Relaxed structures from a DFT study of HF adsorbed on fluorinated wurtzite ZnO(10-10), with 11.9 F per nm²

They can include metastable forms and reference structures, such as a clean host or a free molecule. Learned potentials proposed many of the starting structures, and made any amorphous part.

A slab (F33HO48Zn64), relaxed in r2SCAN+rVV10 with the first 72 atoms held:
146
Lattice="12.9027 0 0 0 10.3924 0 0 0 30" pbc="T T F"
F 0.228 5.084 5
F 6.679 5.086 5.002
F 0.231 10.291 5
F 6.679 10.28 5.001
F 3.348 4.795 5.56
F 9.8 4.792 5.567
F 3.35 9.99 5.565
F 9.803 9.985 5.575
Zn 5.143 0.086 6.165
Zn 11.598 0.092 6.163
Zn 5.142 5.278 6.165
Zn 11.596 5.282 6.166
Zn 1.609 5.006 6.352
Zn 8.059 5.004 6.354
Zn 1.609 10.204 6.354
Zn 8.057 10.197 6.355
O 4.894 1.881 6.752
O 11.345 1.885 6.753
O 4.891 7.072 6.755
O 11.343 7.074 6.755
F 1.657 1.815 6.924
F 8.106 1.809 6.923
F 1.655 7.01 6.924
F 8.105 7.008 6.924
Zn 6.365 2.623 7.646
Zn 12.816 2.628 7.646
O 0.067 4.546 7.565
O 6.515 4.541 7.564
Zn 6.362 7.818 7.645
Zn 12.815 7.821 7.645
O 0.065 9.74 7.562
O 6.511 9.736 7.564
Zn 3.394 2.386 7.68
Zn 9.843 2.387 7.68
Zn 3.392 7.582 7.68
Zn 9.842 7.583 7.68
F 2.96 4.326 7.984
F 9.396 4.321 7.989
F 2.952 9.521 7.987
F 9.393 9.515 7.994
Zn 0.012 5.168 9.414
Zn 6.463 5.165 9.413
Zn 0.011 10.362 9.412
Zn 6.462 10.361 9.413
O 0.015 1.943 9.505
O 6.466 1.941 9.506
O 0.015 7.141 9.506
O 6.466 7.138 9.506
O 3.229 1.921 9.574
O 9.68 1.92 9.573
O 3.228 7.118 9.574
O 9.68 7.115 9.574
Zn 3.212 5.186 9.766
Zn 9.664 5.185 9.766
Zn 3.213 10.382 9.767
Zn 9.664 10.382 9.767
Zn 1.595 2.583 10.441
Zn 4.875 2.57 10.447
Zn 8.046 2.583 10.441
Zn 11.327 2.569 10.447
Zn 1.595 7.781 10.441
Zn 4.876 7.765 10.447
Zn 8.047 7.78 10.441
Zn 11.326 7.766 10.447
O 1.552 4.545 10.519
O 4.884 4.542 10.481
O 8.002 4.544 10.52
O 11.336 4.541 10.481
O 1.551 9.742 10.519
O 4.884 9.737 10.481
O 8.002 9.741 10.52
O 11.336 9.738 10.481
O 1.561 1.961 12.317
O 4.889 1.967 12.349
O 7.997 1.961 12.308
O 11.344 1.955 12.347
Zn 11.365 5.179 12.345
O 1.544 7.145 12.305
O 4.902 7.143 12.338
O 8.006 7.167 12.309
O 11.345 7.152 12.343
Zn 4.908 10.39 12.336
Zn 11.337 10.371 12.345
Zn 1.58 5.181 12.385
Zn 4.9 5.163 12.352
Zn 8.031 5.204 12.366
Zn 1.561 10.389 12.375
Zn 8.006 10.39 12.382
Zn 9.665 2.609 13.039
Zn 3.214 7.786 13.022
Zn 3.214 2.59 13.096
Zn 9.676 7.799 13.059
O 3.243 4.531 13.239
O 9.692 4.544 13.202
O 3.246 9.725 13.175
O 9.67 9.737 13.216
O 0.011 4.54 13.331
O 6.474 4.542 13.315
O 12.896 9.742 13.311
Zn 0.02 2.573 13.431
Zn 6.469 2.571 13.434
Zn 0.02 7.773 13.435
Zn 6.469 7.805 13.396
O 6.441 9.778 13.374
F 9.375 1.752 14.817
F 9.418 6.935 14.835
F 2.982 6.971 14.813
F 2.997 1.692 14.874
Zn 3.406 5.023 15.137
Zn 9.87 4.994 15.098
Zn 6.431 5.281 15.131
Zn 3.382 10.126 15.068
Zn 9.827 10.207 15.111
Zn 12.801 0.043 15.169
Zn 6.314 0.054 15.243
Zn 12.813 5.218 15.193
O 6.55 7.2 15.245
O 0.104 1.95 15.28
O 6.49 1.973 15.296
O 0.054 7.13 15.274
F 1.623 9.492 15.677
F 1.667 4.44 15.86
F 8.133 4.417 15.859
F 8.091 9.667 15.911
O 11.32 9.692 16.042
O 11.334 4.461 16.062
O 4.942 4.662 16.078
O 4.84 9.648 16.133
Zn 1.641 2.421 16.507
Zn 8.084 2.425 16.465
Zn 1.611 7.61 16.491
Zn 8.072 7.659 16.479
Zn 5.136 7.779 16.618
Zn 11.597 7.906 16.646
Zn 11.614 2.68 16.67
Zn 5.203 2.874 16.679
F 9.821 2.162 17.243
F 3.387 2.565 17.247
F 3.357 7.313 17.242
F 9.803 7.437 17.262
H 3.884 10.103 17.398
F 0.241 2.518 17.834
F 6.73 2.61 17.831
F 0.224 7.742 17.821
F 6.67 7.71 17.807
F 3.044 10.304 17.812

A slab (F33HO48Zn64), relaxed in r2SCAN+rVV10 with the first 72 atoms held:
146
Lattice="12.9027 0 0 0 10.3924 0 0 0 30" pbc="T T F"
F 0.228 5.084 5
F 6.679 5.086 5.002
F 0.231 10.291 5
F 6.679 10.28 5.001
F 3.348 4.795 5.56
F 9.8 4.792 5.567
F 3.35 9.99 5.565
F 9.803 9.985 5.575
Zn 5.143 0.086 6.165
Zn 11.598 0.092 6.163
Zn 5.142 5.278 6.165
Zn 11.596 5.282 6.166
Zn 1.609 5.006 6.352
Zn 8.059 5.004 6.354
Zn 1.609 10.204 6.354
Zn 8.057 10.197 6.355
O 4.894 1.881 6.752
O 11.345 1.885 6.753
O 4.891 7.072 6.755
O 11.343 7.074 6.755
F 1.657 1.815 6.924
F 8.106 1.809 6.923
F 1.655 7.01 6.924
F 8.105 7.008 6.924
Zn 6.365 2.623 7.646
Zn 12.816 2.628 7.646
O 0.067 4.546 7.565
O 6.515 4.541 7.564
Zn 6.362 7.818 7.645
Zn 12.815 7.821 7.645
O 0.065 9.74 7.562
O 6.511 9.736 7.564
Zn 3.394 2.386 7.68
Zn 9.843 2.387 7.68
Zn 3.392 7.582 7.68
Zn 9.842 7.583 7.68
F 2.96 4.326 7.984
F 9.396 4.321 7.989
F 2.952 9.521 7.987
F 9.393 9.515 7.994
Zn 0.012 5.168 9.414
Zn 6.463 5.165 9.413
Zn 0.011 10.362 9.412
Zn 6.462 10.361 9.413
O 0.015 1.943 9.505
O 6.466 1.941 9.506
O 0.015 7.141 9.506
O 6.466 7.138 9.506
O 3.229 1.921 9.574
O 9.68 1.92 9.573
O 3.228 7.118 9.574
O 9.68 7.115 9.574
Zn 3.212 5.186 9.766
Zn 9.664 5.185 9.766
Zn 3.213 10.382 9.767
Zn 9.664 10.382 9.767
Zn 1.595 2.583 10.441
Zn 4.875 2.57 10.447
Zn 8.046 2.583 10.441
Zn 11.327 2.569 10.447
Zn 1.595 7.781 10.441
Zn 4.876 7.765 10.447
Zn 8.047 7.78 10.441
Zn 11.326 7.766 10.447
O 1.552 4.545 10.519
O 4.884 4.542 10.481
O 8.002 4.544 10.52
O 11.336 4.541 10.481
O 1.551 9.742 10.519
O 4.884 9.737 10.481
O 8.002 9.741 10.52
O 11.336 9.738 10.481
O 11.351 1.942 12.327
O 8.036 1.965 12.308
Zn 4.872 5.143 12.344
Zn 11.345 5.198 12.338
O 1.547 7.146 12.303
O 4.89 7.123 12.336
O 8.064 7.133 12.286
O 11.361 7.165 12.328
Zn 4.869 10.384 12.349
Zn 1.574 0.046 12.379
Zn 8.021 0.002 12.367
O 1.622 2.013 12.358
O 4.851 1.961 12.356
Zn 1.544 5.177 12.375
Zn 8.013 5.18 12.374
Zn 11.361 10.36 12.351
Zn 3.212 7.812 13.013
Zn 9.701 2.606 13.064
Zn 9.694 7.806 13.072
O 9.678 4.545 13.208
O 3.209 4.571 13.235
O 3.223 9.741 13.215
O 9.674 9.751 13.217
Zn 3.255 2.581 13.343
Zn 6.461 2.558 13.321
O 6.444 4.526 13.35
O 12.881 4.547 13.334
Zn 6.498 7.766 13.318
O 6.45 9.732 13.282
O 0.02 9.761 13.344
Zn 0.021 2.574 13.405
Zn 0.028 7.785 13.427
F 9.488 1.81 14.88
F 9.744 7.007 14.875
F 2.896 7.139 14.856
F 2.611 1.493 15.007
Zn 3.364 5.192 15.043
F 4.607 3.061 15.077
Zn 9.824 5.022 15.089
Zn 6.358 5.336 15.118
O 6.769 7.202 15.131
Zn 9.803 10.215 15.103
Zn 12.758 0.05 15.203
O 6.728 1.652 15.159
Zn 12.736 5.22 15.187
Zn 3.291 10.001 15.171
Zn 6.309 10.051 15.213
O 12.804 1.982 15.259
O 12.875 7.138 15.261
H 5.879 2.035 15.465
F 8.054 4.397 15.792
F 1.655 4.473 15.797
O 4.793 9.334 16.009
F 1.532 9.573 15.973
F 8.114 9.657 15.994
O 11.263 4.503 16.107
O 11.269 9.689 16.07
O 4.797 5.455 16.282
Zn 1.446 2.493 16.45
Zn 8.01 2.466 16.462
Zn 11.449 2.687 16.646
Zn 1.379 7.604 16.574
Zn 7.975 7.637 16.559
Zn 11.402 7.856 16.583
Zn 4.886 7.507 16.678
Zn 4.68 3.695 17.058
F 9.652 2.251 17.36
F 3.037 7.389 17.433
F 9.657 7.407 17.364
F 3.085 2.786 17.472
F 6.388 2.965 17.499
F 0.084 2.493 17.823
F 6.494 7.547 17.796
F 12.84 7.621 17.86

A slab (F33HO48Zn64), relaxed in r2SCAN+rVV10 with the first 72 atoms held:
146
Lattice="12.9027 0 0 0 10.3924 0 0 0 30" pbc="T T F"
F 0.228 5.084 5
F 6.679 5.086 5.002
F 0.231 10.291 5
F 6.679 10.28 5.001
F 3.348 4.795 5.56
F 9.8 4.792 5.567
F 3.35 9.99 5.565
F 9.803 9.985 5.575
Zn 5.143 0.086 6.165
Zn 11.598 0.092 6.163
Zn 5.142 5.278 6.165
Zn 11.596 5.282 6.166
Zn 1.609 5.006 6.352
Zn 8.059 5.004 6.354
Zn 1.609 10.204 6.354
Zn 8.057 10.197 6.355
O 4.894 1.881 6.752
O 11.345 1.885 6.753
O 4.891 7.072 6.755
O 11.343 7.074 6.755
F 1.657 1.815 6.924
F 8.106 1.809 6.923
F 1.655 7.01 6.924
F 8.105 7.008 6.924
Zn 6.365 2.623 7.646
Zn 12.816 2.628 7.646
O 0.067 4.546 7.565
O 6.515 4.541 7.564
Zn 6.362 7.818 7.645
Zn 12.815 7.821 7.645
O 0.065 9.74 7.562
O 6.511 9.736 7.564
Zn 3.394 2.386 7.68
Zn 9.843 2.387 7.68
Zn 3.392 7.582 7.68
Zn 9.842 7.583 7.68
F 2.96 4.326 7.984
F 9.396 4.321 7.989
F 2.952 9.521 7.987
F 9.393 9.515 7.994
Zn 0.012 5.168 9.414
Zn 6.463 5.165 9.413
Zn 0.011 10.362 9.412
Zn 6.462 10.361 9.413
O 0.015 1.943 9.505
O 6.466 1.941 9.506
O 0.015 7.141 9.506
O 6.466 7.138 9.506
O 3.229 1.921 9.574
O 9.68 1.92 9.573
O 3.228 7.118 9.574
O 9.68 7.115 9.574
Zn 3.212 5.186 9.766
Zn 9.664 5.185 9.766
Zn 3.213 10.382 9.767
Zn 9.664 10.382 9.767
Zn 1.595 2.583 10.441
Zn 4.875 2.57 10.447
Zn 8.046 2.583 10.441
Zn 11.327 2.569 10.447
Zn 1.595 7.781 10.441
Zn 4.876 7.765 10.447
Zn 8.047 7.78 10.441
Zn 11.326 7.766 10.447
O 1.552 4.545 10.519
O 4.884 4.542 10.481
O 8.002 4.544 10.52
O 11.336 4.541 10.481
O 1.551 9.742 10.519
O 4.884 9.737 10.481
O 8.002 9.741 10.52
O 11.336 9.738 10.481
O 1.528 1.931 12.3
O 11.311 1.931 12.327
O 4.909 1.965 12.326
O 7.984 1.956 12.313
Zn 4.868 5.207 12.343
Zn 11.357 5.198 12.344
O 4.881 7.174 12.311
O 8.031 7.15 12.309
O 11.373 7.167 12.348
Zn 4.926 10.391 12.32
Zn 1.565 5.209 12.378
Zn 8.018 5.187 12.369
O 1.584 7.171 12.355
Zn 11.354 10.344 12.364
Zn 1.556 10.352 12.381
Zn 8.011 10.384 12.376
Zn 3.203 2.56 12.999
Zn 9.657 2.6 13.045
Zn 9.694 7.784 13.072
O 3.223 4.498 13.198
O 9.683 4.539 13.212
Zn 3.218 7.835 13.177
O 9.663 9.727 13.217
O 3.288 9.815 13.181
O 0.002 4.528 13.312
O 6.441 4.549 13.317
Zn 6.452 2.58 13.421
Zn 12.891 2.555 13.391
Zn 6.462 7.739 13.365
O 6.444 9.724 13.362
O 0.001 9.758 13.387
Zn 0.045 7.774 13.513
F 9.322 1.732 14.819
F 3.08 1.845 14.838
F 3.839 6.77 14.783
F 9.507 6.964 14.873
F 2.002 8.503 14.967
Zn 6.306 0.043 15.149
Zn 3.434 4.797 15.097
Zn 9.834 4.998 15.102
Zn 3.093 10.208 15.089
Zn 9.794 10.193 15.111
O 12.857 2.022 15.246
Zn 12.767 5.065 15.198
Zn 6.395 5.205 15.156
O 6.575 7.136 15.222
Zn 12.769 0.084 15.252
O 6.441 1.941 15.283
O 12.777 6.992 15.308
F 1.679 4.374 15.871
F 8.104 4.356 15.869
F 8.024 9.695 15.936
O 11.281 9.629 16.02
O 11.251 4.491 16.149
O 4.73 9.632 16.077
O 4.933 4.574 16.166
F 1.615 0.179 16.358
Zn 4.927 7.502 16.405
Zn 1.593 2.274 16.517
Zn 8.048 2.368 16.462
Zn 1.377 7.489 16.541
Zn 7.913 7.695 16.534
Zn 11.403 7.81 16.59
Zn 11.549 2.691 16.682
Zn 5.156 2.772 16.71
H 4.677 9.953 16.99
F 3.151 7.295 17.219
F 9.775 2.103 17.259
F 3.406 2.202 17.303
F 9.608 7.488 17.337
F 6.35 7.822 17.711
F 6.688 2.412 17.845
F 0.203 2.552 17.831
F 0.024 7.782 17.84
